Relaxed structures: R-3m B13C2(0001) on P63/mmc Ru(0001)

3 cells of B13C2(0001) on 13 of Ru(0001), with [01-10] along [7-5-20]; the film is strained by −0.4% and −0.4% in the plane and +0.3% along its normal. The learned potential PET-MAD placed the film on the substrate, for up to three pairs of terminations. DFT then relaxed up to 6 Å on each side of the interface, with the rest of the substrate held and the rest of the film rigid, and the same atoms of each slab alone.

The strained slab of R-3m B13C2(0001) alone (117 B and 18 C atoms), relaxed in r2SCAN+rVV10:
135
Lattice="-2.6992 9.3502 0 -6.7479 -7.0126 0 0 0 25.6" pbc="T T F"
B -7.169 -3.974 7.236
B -5.622 -3.527 7.237
B -6.782 -2.411 7.236
B -1.384 -0.853 7.236
B -5.819 1.481 7.236
B -4.272 1.928 7.237
B -5.432 3.043 7.236
B -4.47 6.935 7.236
B -2.923 7.382 7.237
C -4.276 -0.966 8.02
C -8.324 2.93 8.02
C -2.926 4.489 8.019
B -6.052 -4.943 8.146
B -5.343 -2.074 8.146
B -2.783 -1.336 8.144
B -4.702 0.512 8.146
B -6.831 2.56 8.144
B -3.992 3.381 8.146
B -1.433 4.118 8.144
B -3.353 5.966 8.146
B -2.643 8.835 8.146
B -4.874 -3.712 8.782
B -6.998 -1.669 8.781
B -1.6 -0.111 8.781
B -6.355 0.925 8.781
B -3.524 1.743 8.782
B -0.957 2.483 8.781
B -5.648 3.785 8.781
B -5.006 6.379 8.781
B -2.175 7.197 8.782
C -7.425 -0.187 9.103
C -2.026 1.371 9.103
C -6.075 5.267 9.103
B -6.23 -4.327 9.84
B -7.562 -3.048 9.839
B -5.789 -2.535 9.84
B -2.164 -1.489 9.839
B -4.88 1.128 9.84
B -6.213 2.406 9.84
B -4.439 2.919 9.84
B -3.531 6.582 9.84
B -3.09 8.374 9.84
B -7.425 -0.187 10.552
B -2.026 1.371 10.552
B -6.075 5.267 10.552
B -5.914 -5.415 11.168
B -5.005 -1.719 11.168
B -3.261 -1.22 11.17
B -4.565 0.04 11.168
B -9.053 2.177 11.168
B -7.31 2.675 11.17
B -3.655 3.736 11.169
B -1.911 4.234 11.17
B -3.215 5.494 11.168
C -7.428 -0.185 11.966
C -2.03 1.373 11.966
C -6.078 5.269 11.966
B -3.823 -2.569 12.245
B -5.896 -0.558 12.244
B -3.119 0.232 12.243
B -0.497 1 12.244
B -7.872 1.327 12.245
B -2.474 2.885 12.245
B -7.168 4.128 12.243
B -4.546 4.896 12.244
B -1.77 5.686 12.243
B -6.085 -4.816 12.849
B -5.44 -2.162 12.85
B -2.661 -1.373 12.849
B -4.735 0.638 12.849
B -6.709 2.523 12.849
B -4.09 3.292 12.85
B -1.311 4.081 12.849
B -3.386 6.092 12.849
B -2.741 8.747 12.85
C -6.527 -3.304 13.13
C -5.178 2.15 13.13
C -3.828 7.605 13.13
B -6.639 -6.178 13.918
B -3.985 -1.961 13.92
B -5.29 -0.724 13.918
B -3.561 -0.211 13.916
B -8.034 1.935 13.92
B -2.635 3.493 13.92
B -7.61 3.685 13.916
B -3.94 4.73 13.918
B -2.211 5.243 13.916
B -6.428 -3.326 14.547
B -5.078 2.128 14.547
B -3.728 7.583 14.547
B -6.428 -0.434 15.173
B -1.03 1.124 15.173
B -5.078 5.02 15.173
B -3.64 -3.053 15.272
B -8.139 -0.97 15.27
B -2.741 0.588 15.27
B -7.689 0.843 15.272
B -2.291 2.401 15.272
B -6.79 4.484 15.27
C -6.42 -3.327 15.99
C -5.071 2.127 15.99
C -3.721 7.582 15.99
B -6.927 -1.844 16.241
B -1.528 -0.286 16.241
B -6.208 1.049 16.241
B -0.81 2.608 16.241
B -5.577 3.61 16.241
B -4.858 6.504 16.241
B -4.926 -3.695 16.388
B -3.576 1.759 16.388
B -2.227 7.213 16.388
B -5.701 -0.613 16.662
B -0.303 0.946 16.662
B -4.352 4.842 16.662
B -3.733 -2.436 17.019
B -3.109 0.085 17.021
B -7.782 1.459 17.019
B -2.384 3.018 17.019
B -7.158 3.981 17.021
B -1.759 5.539 17.021
C -4.262 -0.967 17.377
C -8.311 2.929 17.377
C -2.913 4.487 17.377
B -4.072 -3.91 17.842
B -8.121 -0.014 17.842
B -2.723 1.544 17.842
B -6.944 -1.191 17.907
B -1.546 0.367 17.907
B -6.531 0.482 17.903
B -1.133 2.04 17.903
B -5.595 4.263 17.907
B -5.182 5.936 17.903
B -6.749 -6.138 18.366
B -5.4 -0.684 18.366
B -4.05 4.77 18.366
